Relaxed point defects in Ge2SeS (P21/m)

Each is one defect in a periodic cell, named by the atoms that it adds and removes. Nearby atoms may have rearranged, and its site needn't be the most stable one. Unless it was free, the lattice is the bulk crystal's, which may come from another functional.

One Se vacancy (Ge32S16Se15), relaxed in r2SCAN+D4:
63
Lattice="9.0699 -7.3989 0.0301 -18.1399 0 -0.0601 -8.9374 14.7978 -10.8008" pbc="T T T"
Ge -15.148 6.471 -9.568
Ge -10.557 6.482 -9.584
Ge -19.671 10.182 -9.596
Ge -15.148 10.177 -9.568
Ge -10.557 10.165 -9.584
Ge -6.088 6.491 -9.55
Ge -1.531 6.466 -9.536
Ge -6.088 10.156 -9.55
S -18.112 8.324 -9.287
S -13.571 8.324 -9.288
S -22.652 12.017 -9.285
S -18.082 12.021 -9.265
S -13.582 12.03 -9.255
S -9 8.324 -9.219
S -4.504 8.324 -9.2
S -9.012 12.025 -9.235
Se -11.301 2.777 -7.097
Se -6.773 2.756 -7.058
Se -2.227 2.774 -7.101
Se -15.843 6.493 -7.088
Se -11.297 6.475 -7.131
Se -6.764 6.473 -7.069
Se -2.231 6.472 -7.067
Se 2.306 2.775 -7.039
Ge -17.553 4.625 -6.899
Ge -13.022 4.634 -6.9
Ge -8.483 4.624 -6.869
Ge -3.952 4.615 -6.87
Ge -22.09 8.324 -6.91
Ge -17.584 8.324 -6.924
Ge -13.02 8.324 -6.935
Ge -8.486 8.324 -6.847
Ge 4.096 -0.975 -3.963
Ge -9.49 -0.895 -3.996
Ge -0.42 -0.928 -3.968
Ge -9.49 2.745 -3.996
Ge -14.044 2.825 -4.023
Ge -0.42 2.778 -3.968
Ge -5.264 -0.574 -3.84
Se -15.746 0.925 -3.8
Se -11.252 0.925 -3.771
Se -2.136 0.925 -3.754
Ge -5.264 2.424 -3.84
Se -6.7 4.527 -3.773
Se -20.281 4.638 -3.83
Se -11.211 4.611 -3.8
Se -15.77 4.722 -3.803
S -13.517 -0.946 -1.663
S -8.846 -0.843 -1.667
S 0.224 -4.706 -1.637
S -8.959 -4.612 -1.643
S -4.447 -4.603 -1.633
S 4.651 -4.65 -1.606
S -4.419 -0.9 -1.636
S 0.111 -0.937 -1.613
Ge -7.152 0.925 -1.524
Ge -11.932 -2.764 -1.349
Ge -7.382 -2.759 -1.316
Ge -2.862 -2.785 -1.319
Ge 1.688 -2.79 -1.286
Ge -16.468 0.925 -1.337
Ge -11.959 0.925 -1.316
Ge -2.844 0.925 -1.284

One S vacancy (Ge24S11Se12), loosely relaxed in r2SCAN+rVV10:
47
Lattice="-8.9978 3.7075 -0.0282 0 11.1224 0 4.6324 0 -10.7095" pbc="T T T"
Ge 3.081 2.76 -9.816
Ge -1.979 13.412 -9.587
Ge 3.072 10.192 -9.54
Ge 3.013 6.459 -9.401
Ge -1.737 9.817 -9.37
S -4.415 4.65 -9.205
S -0.271 11.802 -9.23
Ge -1.02 6.025 -9.106
S -4.448 8.348 -9.118
S -4.259 12.097 -9.075
S 0.011 8.201 -9.004
Se 1.94 2.935 -7.555
Se 2.26 10.338 -7.121
Se -2.144 2.847 -7.012
Ge 0.425 4.956 -7.028
Se 2.382 6.576 -6.958
Ge 0.419 12.15 -6.959
Se -2.302 6.488 -6.949
Se -2.289 10.129 -6.871
Ge -3.98 4.651 -6.809
Ge -4.071 8.296 -6.738
Ge 0.671 8.449 -6.713
Ge -3.83 12.136 -6.627
Ge -4.936 6.477 -4.026
Ge -0.397 6.492 -4.015
Ge -4.902 10.183 -4.04
Ge -4.865 2.827 -3.931
Ge -0.362 2.785 -3.906
Ge -0.443 10.204 -3.939
Se -6.637 8.36 -3.827
Se -6.623 4.637 -3.725
Se -2.125 8.337 -3.674
Se -6.561 12.092 -3.702
Se -2.069 4.648 -3.611
Se -2.098 12.087 -3.532
S -4.413 6.522 -1.656
S -4.438 10.204 -1.663
S 0.238 2.834 -1.572
S 0.19 6.503 -1.622
S 0.136 10.217 -1.606
S -4.41 2.849 -1.535
Ge -7.162 8.398 -1.325
Ge -7.355 12.101 -1.322
Ge -7.22 4.693 -1.202
Ge -2.848 4.713 -1.197
Ge -2.859 8.391 -1.246
Ge -2.923 12.089 -1.121

One S vacancy (Ge24S11Se12, charge +2), relaxed in HSE06:
47
Lattice="-8.9978 3.7075 -0.0282 0 11.1224 0 4.6324 0 -10.7095" pbc="T T T"
Ge 3.101 2.744 -9.565
Ge 3.277 6.408 -9.609
Ge 3.09 10.16 -9.621
Ge -1.968 13.52 -9.493
Ge -2.016 6.75 -9.38
Ge -1.67 10.119 -9.439
S -0.166 12.006 -9.178
S -4.423 4.61 -9.125
S -4.225 8.21 -9.056
S -0.174 8.263 -9.121
S -4.241 12.09 -9.144
Se 2.374 6.492 -7.152
Se 2.198 10.174 -7.236
Se 2.247 2.736 -7.141
Se -2.184 2.821 -6.979
Se -2.21 6.398 -6.925
Se -2.197 10.188 -6.939
Ge 0.575 8.301 -6.827
Ge 0.501 12.041 -6.846
Ge -3.998 4.601 -6.733
Ge -3.883 12.065 -6.681
Ge -3.846 8.329 -6.593
Ge 0.997 4.65 -6.076
Ge -4.904 6.411 -4.085
Ge -4.928 2.805 -3.995
Ge -0.429 10.218 -3.959
Ge -4.832 10.282 -4.02
Ge -0.465 2.787 -3.937
Ge -0.467 6.516 -3.932
Se -6.667 4.639 -3.798
Se -6.547 8.375 -3.838
Se -6.611 12.065 -3.752
Se -2.148 4.659 -3.65
Se -2.144 8.368 -3.649
Se -2.137 12.074 -3.613
S -4.478 6.514 -1.719
S -4.456 2.843 -1.621
S 0.15 2.843 -1.634
S 0.138 6.521 -1.613
S -4.436 10.218 -1.648
S 0.147 10.233 -1.634
Ge -7.311 8.4 -1.368
Ge -7.257 4.694 -1.328
Ge -2.927 4.704 -1.273
Ge -7.305 12.122 -1.345
Ge -2.935 8.356 -1.239
Ge -2.937 12.111 -1.185

One S vacancy (Ge24S11Se12, charge +1, atomic moments summing to 0.4 μB), relaxed in HSE06:
47
Lattice="-8.9978 3.7075 -0.0282 0 11.1224 0 4.6324 0 -10.7095" pbc="T T T"
Ge 3.012 2.771 -9.551
Ge -1.679 2.561 -9.532
Ge -1.379 6.303 -9.471
Ge 3.002 6.439 -9.457
Ge -1.557 10.039 -9.477
Ge 2.997 10.164 -9.521
S -4.462 4.628 -9.155
S -4.432 8.325 -9.154
S -0.064 11.985 -9.162
S -4.41 12.056 -9.165
S 0.031 8.259 -9.098
Se -2.185 2.804 -7.057
Se 2.219 2.781 -7.107
Se -2.205 6.467 -7.108
Se 2.239 10.221 -7.095
Se 2.352 6.541 -6.954
Se -2.232 10.173 -7.035
Ge -3.932 4.657 -6.811
Ge -3.922 8.317 -6.793
Ge 0.578 8.349 -6.761
Ge -3.902 12.072 -6.781
Ge 0.514 12.07 -6.809
Ge 0.927 4.678 -6.029
Ge -4.929 6.435 -4.083
Ge -4.952 2.793 -4.004
Ge -0.433 10.207 -3.979
Ge -4.89 10.25 -4.034
Ge -0.472 2.79 -3.934
Ge -0.449 6.504 -3.896
Se -6.675 4.646 -3.783
Se -6.601 8.36 -3.786
Se -2.154 4.663 -3.653
Se -2.138 8.359 -3.688
Se -6.632 12.063 -3.691
Se -2.147 12.071 -3.665
S -4.462 6.529 -1.713
S -4.437 10.214 -1.674
S -4.469 2.832 -1.634
S 0.099 2.82 -1.614
S 0.114 6.514 -1.572
S 0.125 10.238 -1.64
Ge -7.296 4.699 -1.319
Ge -2.935 4.699 -1.256
Ge -2.892 8.382 -1.253
Ge -7.345 12.126 -1.269
Ge -7.345 8.359 -1.246
Ge -2.922 12.103 -1.225

One S vacancy (Ge24S11Se12), relaxed in HSE06:
47
Lattice="-8.9978 3.7075 -0.0282 0 11.1224 0 4.6324 0 -10.7095" pbc="T T T"
Ge 3.101 2.766 -9.782
Ge -1.997 13.415 -9.57
Ge 3.103 10.187 -9.526
Ge 3.025 6.475 -9.373
Ge -1.734 9.833 -9.334
S -4.397 4.646 -9.195
S -0.287 11.812 -9.231
Ge -1.024 6.043 -9.077
S -4.448 8.355 -9.101
S -4.25 12.095 -9.065
S 0.018 8.211 -8.966
Se 1.936 2.949 -7.553
Se 2.267 10.351 -7.127
Se -2.139 2.844 -7.02
Ge 0.421 4.969 -7.033
Ge 0.416 12.159 -6.968
Se -2.3 6.485 -6.936
Se 2.39 6.577 -6.937
Se -2.286 10.13 -6.857
Ge -3.97 4.633 -6.808
Ge -4.071 8.308 -6.732
Ge 0.686 8.451 -6.692
Ge -3.828 12.136 -6.64
Ge -4.937 6.478 -4.018
Ge -0.4 6.479 -4.009
Ge -4.908 10.178 -4.049
Ge -4.874 2.826 -3.93
Ge -0.364 2.772 -3.902
Ge -0.447 10.209 -3.938
Se -6.644 8.355 -3.841
Se -6.625 4.636 -3.711
Se -2.122 8.337 -3.679
Se -6.566 12.087 -3.708
Se -2.076 4.625 -3.624
Se -2.114 12.087 -3.544
S -4.42 6.522 -1.665
S -4.442 10.197 -1.693
S 0.244 2.828 -1.579
S -4.406 2.855 -1.553
S 0.178 6.5 -1.642
S 0.145 10.209 -1.618
Ge -7.172 8.401 -1.357
Ge -2.866 8.389 -1.266
Ge -7.356 12.083 -1.339
Ge -7.22 4.68 -1.217
Ge -2.852 4.717 -1.237
Ge -2.94 12.079 -1.155

One S vacancy (Ge32S15Se16), relaxed in r2SCAN+D4:
63
Lattice="9.0699 -7.3989 0.0301 -18.1399 0 -0.0601 -8.9374 14.7978 -10.8008" pbc="T T T"
Ge -10.655 6.479 -9.562
Ge -6.069 6.453 -9.561
Ge -19.692 10.167 -9.589
Ge -10.655 10.169 -9.562
Ge -6.069 10.194 -9.561
Ge -1.552 6.481 -9.529
Ge -14.883 6.686 -9.462
Ge -14.883 9.961 -9.462
S -18.12 8.324 -9.251
S -18.141 12.037 -9.279
S -22.641 12.057 -9.264
S -9.08 8.324 -9.227
S -4.519 8.324 -9.212
S -13.571 11.99 -9.234
S -9.071 12.01 -9.249
Se -2.36 2.708 -7.1
Se -11.301 2.777 -7.092
Se -6.789 2.793 -7.105
Se 2.283 2.773 -7.072
Se -15.859 6.456 -7.135
Se -11.43 6.54 -7.13
Se -6.787 6.475 -7.102
Se -2.232 6.472 -7.062
Ge -13.271 8.324 -7.144
Ge -17.59 4.602 -6.939
Ge -13.036 4.616 -6.876
Ge -8.52 4.647 -6.909
Ge -22.092 8.324 -6.911
Ge -17.561 8.324 -6.897
Ge -8.511 8.324 -6.878
Ge -3.966 4.632 -6.846
Ge -9.493 -0.944 -3.969
Ge -4.991 -0.924 -3.967
Ge -0.487 -0.917 -3.967
Ge -14.064 2.769 -3.992
Ge -9.493 2.793 -3.969
Ge -4.991 2.773 -3.967
Ge -0.487 2.766 -3.967
Ge 4.076 -0.919 -3.932
Se -15.795 0.925 -3.828
Se -11.198 0.925 -3.797
Se -20.324 4.631 -3.81
Se -15.775 4.615 -3.757
Se -11.254 4.618 -3.779
Se -6.716 0.925 -3.732
Se -2.208 0.925 -3.742
Se -6.705 4.634 -3.727
S -4.425 -4.655 -1.6
S -9.002 -4.631 -1.637
S 0.097 -4.611 -1.572
S 4.625 -4.619 -1.57
S -13.494 -0.894 -1.63
S -8.973 -0.938 -1.602
S -4.445 -0.931 -1.6
S 0.067 -0.918 -1.607
Ge -16.491 0.925 -1.361
Ge -11.947 -2.771 -1.308
Ge -7.423 -2.812 -1.257
Ge -2.877 -2.778 -1.278
Ge -11.903 0.925 -1.343
Ge -7.416 0.925 -1.269
Ge -2.881 0.925 -1.264
Ge 1.647 -2.737 -1.227

One Ge vacancy (Ge31S16Se16), relaxed in r2SCAN+rVV10:
63
Lattice="8.9981 -7.4151 0.0279 -8.9981 -7.4151 -0.0279 0.1336 22.2452 -10.7237" pbc="T T T"
Ge -1.633 6.477 -9.49
Ge -6.024 10.21 -9.545
Ge 2.93 10.272 -9.5
Ge -6.075 13.947 -9.47
Ge 2.996 13.972 -9.455
Ge -1.528 17.647 -9.467
S 0.051 8.217 -9.431
Ge -1.711 13.889 -9.404
S 0.021 4.702 -9.151
S -4.418 8.399 -9.163
S -4.482 12.055 -9.202
S 4.478 8.456 -9.138
S 4.501 12.068 -9.085
S -0.064 15.703 -9.121
S 0.037 12.134 -9.023
Ge -0.292 9.971 -8.187
Se -2.183 2.848 -6.991
Se 2.223 2.799 -7.044
Se -2.206 6.535 -6.989
Se 2.477 6.503 -6.963
Se -6.591 6.65 -6.985
Se 1.851 10.154 -7.014
Se 6.541 6.552 -6.924
Ge 0.526 0.978 -6.776
Ge -3.915 4.68 -6.753
Ge 0.645 4.758 -6.786
Ge 4.608 4.876 -6.796
Ge -3.874 8.398 -6.799
Ge 4.982 8.508 -6.773
Se -2.171 10.253 -6.825
Ge 0.662 12.364 -6.584
Ge -0.493 -4.598 -3.893
Ge -4.981 -0.868 -3.901
Ge -0.502 -0.877 -3.916
Ge 4.029 -0.879 -3.892
Ge -4.986 2.813 -3.921
Ge -0.474 2.834 -3.946
Ge 4.042 2.818 -3.9
Ge -0.473 6.542 -3.911
Se -2.205 -2.738 -3.677
Se 2.296 -2.738 -3.702
Se -6.708 0.969 -3.705
Se -2.209 0.984 -3.717
Se 2.309 0.973 -3.713
Se -2.2 4.685 -3.724
Se 2.316 4.678 -3.701
Se 6.79 0.965 -3.616
S -4.436 -0.878 -1.552
S 0.047 -0.877 -1.566
S 0.033 2.844 -1.589
S 0.045 -8.315 -1.544
S -4.448 -4.593 -1.548
S 0.053 -4.598 -1.518
S 4.552 -4.586 -1.544
S 4.552 -0.904 -1.526
Ge 1.605 -10.164 -1.245
Ge -2.897 -6.457 -1.188
Ge 1.614 -6.457 -1.205
Ge 6.143 -6.435 -1.206
Ge -2.875 -2.739 -1.216
Ge 1.601 -2.734 -1.211
Ge 6.141 -2.74 -1.217
Ge 1.599 0.999 -1.239
